Relaxed structures from a DFT study of CH3C(CH3)NCH adsorbed on Ni/Si-terminated NiSi(111)

They can include metastable forms and reference structures, such as a clean host or a free molecule. Learned potentials proposed many of the starting structures, and made any amorphous part.

A slab (C4H7NNi42Si48), relaxed in rev-vdW-DF2 with the first 51 atoms held:
102
Lattice="12.2077 0 0 -3.6401 9.4845 0 0 0 25" pbc="T T F"
Si 10.925 0.632 6
Si 5.643 3.794 6
Si 0.36 6.955 6
Ni 10.224 2.833 6.214
Ni 4.942 5.995 6.214
Ni -0.341 9.156 6.214
Si 5.426 0.475 6.349
Si 0.144 3.637 6.349
Si 7.069 6.798 6.349
Si 1.746 1.488 6.425
Si 8.671 4.65 6.425
Si 3.389 7.811 6.425
Ni 3.874 2.291 6.56
Ni -1.409 5.453 6.56
Ni 5.516 8.614 6.56
Si 8.455 1.331 6.774
Si 3.172 4.492 6.774
Si -2.11 7.654 6.774
Ni 6.365 2.25 7.511
Ni 1.083 5.412 7.511
Ni 8.008 8.573 7.511
Ni -0.119 1.743 7.78
Ni 6.806 4.905 7.78
Ni 1.523 8.066 7.78
Si 9.998 2.662 8.517
Si 4.716 5.824 8.517
Si -0.567 8.985 8.517
Ni 2.372 1.702 8.731
Ni 9.297 4.863 8.731
Ni 4.015 8.025 8.731
Si 6.102 0.357 8.942
Si 4.499 2.505 8.866
Si 0.82 3.518 8.942
Si -0.783 5.667 8.866
Si 7.745 6.68 8.942
Si 6.142 8.828 8.866
Ni 8.229 1.16 9.077
Ni 2.947 4.321 9.077
Ni -2.336 7.483 9.077
Si 0.603 0.2 9.291
Si 7.528 3.361 9.291
Si 2.246 6.522 9.291
Ni 10.721 1.119 10.028
Ni 5.438 4.28 10.028
Ni 0.156 7.441 10.028
Ni 4.236 0.612 10.296
Ni -1.046 3.773 10.296
Ni 5.879 6.934 10.296
Si 2.147 1.531 11.033
Si 9.072 4.692 11.033
Si 3.789 7.854 11.033
Ni 6.716 0.55 11.223
Ni 8.361 6.862 11.236
Ni 1.446 3.745 11.252
Si 8.843 1.305 11.42
Si 3.587 4.51 11.42
Si -1.713 7.653 11.416
Si 5.177 2.361 11.483
Si -0.114 5.542 11.477
Si 6.803 8.676 11.508
Ni 0.382 0 11.589
Ni 7.317 3.155 11.576
Ni 2.016 6.328 11.594
Si -0.258 2.222 11.706
Si 6.577 5.389 11.791
Si 1.338 8.552 11.796
Ni 9.78 3.088 12.464
Ni -0.777 9.436 12.529
Ni 4.465 6.309 12.561
Ni 3.307 2.604 12.85
Ni -2.011 5.739 12.857
Ni 4.934 8.981 12.932
Si 8.165 6.558 13.636
Si 6.553 0.3 13.651
Ni 5.743 2.532 13.71
Si 1.284 3.398 13.664
Ni 0.397 5.59 13.747
Ni 7.384 8.805 13.748
Ni -0.363 1.754 13.846
Si 7.843 3.406 13.901
Si 9.648 1.232 14.03
Ni 6.349 5.078 13.992
Si 2.538 6.322 13.956
Si -1.041 7.515 14.01
Ni 1.148 8.154 13.981
Si -2.668 9.389 13.956
Si -1.159 3.941 14.145
Si 4.185 4.392 14.052
Si 4.214 0.895 14.231
Si 5.805 7.263 14.27
C 8.915 2.567 15.296
N 9.973 3.497 15.686
H 8.33 2.2 16.148
H -0.348 5.126 16.387
C 10.073 4 16.886
C -1.042 4.956 17.221
H -1.473 5.928 17.518
H 8.067 3.857 17.648
C 9.099 3.645 17.967
H -0.474 4.581 18.089
H 9.151 2.571 18.21
H 9.312 4.216 18.878

A slab (C4H7NNi42Si48), relaxed in rev-vdW-DF2 with the first 51 atoms held:
102
Lattice="12.2077 0 0 -3.6401 9.4845 0 0 0 25" pbc="T T F"
Si 10.925 0.632 6
Si 5.643 3.794 6
Si 0.36 6.955 6
Ni 10.224 2.833 6.214
Ni 4.942 5.995 6.214
Ni -0.341 9.156 6.214
Si 5.426 0.475 6.349
Si 0.144 3.637 6.349
Si 7.069 6.798 6.349
Si 1.746 1.488 6.425
Si 8.671 4.65 6.425
Si 3.389 7.811 6.425
Ni 3.874 2.291 6.56
Ni -1.409 5.453 6.56
Ni 5.516 8.614 6.56
Si 8.455 1.331 6.774
Si 3.172 4.492 6.774
Si -2.11 7.654 6.774
Ni 6.365 2.25 7.511
Ni 1.083 5.412 7.511
Ni 8.008 8.573 7.511
Ni -0.119 1.743 7.78
Ni 6.806 4.905 7.78
Ni 1.523 8.066 7.78
Si 9.998 2.662 8.517
Si 4.716 5.824 8.517
Si -0.567 8.985 8.517
Ni 2.372 1.702 8.731
Ni 9.297 4.863 8.731
Ni 4.015 8.025 8.731
Si 6.102 0.357 8.942
Si 4.499 2.505 8.866
Si 0.82 3.518 8.942
Si -0.783 5.667 8.866
Si 7.745 6.68 8.942
Si 6.142 8.828 8.866
Ni 8.229 1.16 9.077
Ni 2.947 4.321 9.077
Ni -2.336 7.483 9.077
Si 0.603 0.2 9.291
Si 7.528 3.361 9.291
Si 2.246 6.522 9.291
Ni 10.721 1.119 10.028
Ni 5.438 4.28 10.028
Ni 0.156 7.441 10.028
Ni 4.236 0.612 10.296
Ni -1.046 3.773 10.296
Ni 5.879 6.934 10.296
Si 2.147 1.531 11.033
Si 9.072 4.692 11.033
Si 3.789 7.854 11.033
Ni 6.717 0.571 11.233
Ni 1.429 3.723 11.255
Ni 8.344 6.871 11.294
Si 8.846 1.36 11.39
Si 3.573 4.483 11.41
Si -0.096 5.54 11.448
Si -1.711 7.678 11.4
Si 5.186 2.374 11.507
Si 6.809 8.702 11.46
Ni 0.381 0.006 11.584
Ni 7.326 3.207 11.634
Ni 2.03 6.325 11.578
Si -0.305 2.222 11.76
Si 6.563 5.388 11.824
Si 1.324 8.546 11.785
Ni 9.78 3.115 12.544
Ni 4.446 6.28 12.536
Ni -0.783 9.469 12.54
Ni -1.976 5.767 12.761
Ni 4.91 8.93 12.8
Ni 3.29 2.609 12.868
Si 6.542 0.254 13.62
Si 1.221 3.433 13.668
Ni 0.415 5.656 13.692
Ni 7.37 8.807 13.715
Ni 5.764 2.525 13.751
Si 8.313 6.665 13.76
Si 0.947 0.004 13.942
Si 9.516 1.184 13.934
Ni -0.489 1.823 13.922
Si 2.541 6.339 13.942
Ni 6.286 5.098 14.03
Si -1.047 7.545 13.966
Ni 1.144 8.177 13.978
Si 4.163 4.381 14.065
Si 5.779 7.282 14.145
Si 4.21 0.911 14.24
Si 7.937 3.023 14.164
Si -1.199 4.103 14.272
C 7.875 5.391 15.166
N 8.571 4.178 15.37
C 9.928 4.173 15.957
H 7.713 5.985 16.081
H -2.085 6.362 16.17
H 9.841 2.017 16.388
C -1.982 5.438 16.757
C 10.131 2.961 16.869
H -0.948 5.395 17.13
H -1.021 2.873 17.165
H 9.551 5.507 17.628
H 9.515 3.082 17.777

A slab (C4H7NNi42Si48), relaxed in rev-vdW-DF2 with the first 51 atoms held:
102
Lattice="12.2077 0 0 -3.6401 9.4845 0 0 0 25" pbc="T T F"
Si 10.925 0.632 6
Si 5.643 3.794 6
Si 0.36 6.955 6
Ni 10.224 2.833 6.214
Ni 4.942 5.995 6.214
Ni -0.341 9.156 6.214
Si 5.426 0.475 6.349
Si 0.144 3.637 6.349
Si 7.069 6.798 6.349
Si 1.746 1.488 6.425
Si 8.671 4.65 6.425
Si 3.389 7.811 6.425
Ni 3.874 2.291 6.56
Ni -1.409 5.453 6.56
Ni 5.516 8.614 6.56
Si 8.455 1.331 6.774
Si 3.172 4.492 6.774
Si -2.11 7.654 6.774
Ni 6.365 2.25 7.511
Ni 1.083 5.412 7.511
Ni 8.008 8.573 7.511
Ni -0.119 1.743 7.78
Ni 6.806 4.905 7.78
Ni 1.523 8.066 7.78
Si 9.998 2.662 8.517
Si 4.716 5.824 8.517
Si -0.567 8.985 8.517
Ni 2.372 1.702 8.731
Ni 9.297 4.863 8.731
Ni 4.015 8.025 8.731
Si 6.102 0.357 8.942
Si 4.499 2.505 8.866
Si 0.82 3.518 8.942
Si -0.783 5.667 8.866
Si 7.745 6.68 8.942
Si 6.142 8.828 8.866
Ni 8.229 1.16 9.077
Ni 2.947 4.321 9.077
Ni -2.336 7.483 9.077
Si 0.603 0.2 9.291
Si 7.528 3.361 9.291
Si 2.246 6.522 9.291
Ni 10.721 1.119 10.028
Ni 5.438 4.28 10.028
Ni 0.156 7.441 10.028
Ni 4.236 0.612 10.296
Ni -1.046 3.773 10.296
Ni 5.879 6.934 10.296
Si 2.147 1.531 11.033
Si 9.072 4.692 11.033
Si 3.789 7.854 11.033
Ni 1.436 3.701 11.236
Ni 8.359 6.873 11.223
Ni 6.729 0.584 11.252
Si 8.87 1.348 11.42
Si 3.57 4.491 11.416
Si -1.722 7.628 11.419
Si 5.168 2.381 11.477
Si -0.122 5.514 11.508
Si 6.82 8.684 11.483
Ni 7.299 3.166 11.594
Ni 2.025 6.323 11.589
Ni -3.248 9.478 11.576
Si 1.385 8.545 11.706
Si -0.348 2.228 11.791
Si 6.62 5.39 11.796
Ni 4.506 6.274 12.529
Ni -0.785 9.411 12.464
Ni 9.747 3.147 12.56
Ni 3.271 2.578 12.858
Ni -1.991 5.819 12.931
Ni 4.949 8.927 12.851
Si 1.24 3.396 13.636
Si 6.567 0.236 13.664
Ni 5.679 2.429 13.747
Ni 0.459 5.643 13.748
Si 8.196 6.622 13.651
Ni 7.387 8.855 13.71
Ni 1.279 8.077 13.845
Si 0.92 0.245 13.902
Ni -0.576 1.916 13.992
Si 7.821 3.161 13.956
Si 4.241 4.353 14.01
Ni 6.43 4.993 13.981
Si 2.615 6.228 13.956
Si -0.918 7.554 14.028
Si 4.123 0.78 14.144
Si 9.468 1.23 14.052
Si 5.857 7.218 14.23
Si -1.121 4.101 14.27
C -1.65 8.888 15.296
N 3.052 0.329 15.688
H -2.236 8.522 16.147
H 4.936 1.962 16.385
C 3.166 0.814 16.893
C 4.261 1.768 17.23
H 3.831 2.729 17.56
H 1.171 0.659 17.684
C 2.208 0.439 17.982
H 4.849 1.375 18.075
H -1.378 8.844 18.201
H 2.436 0.99 18.901
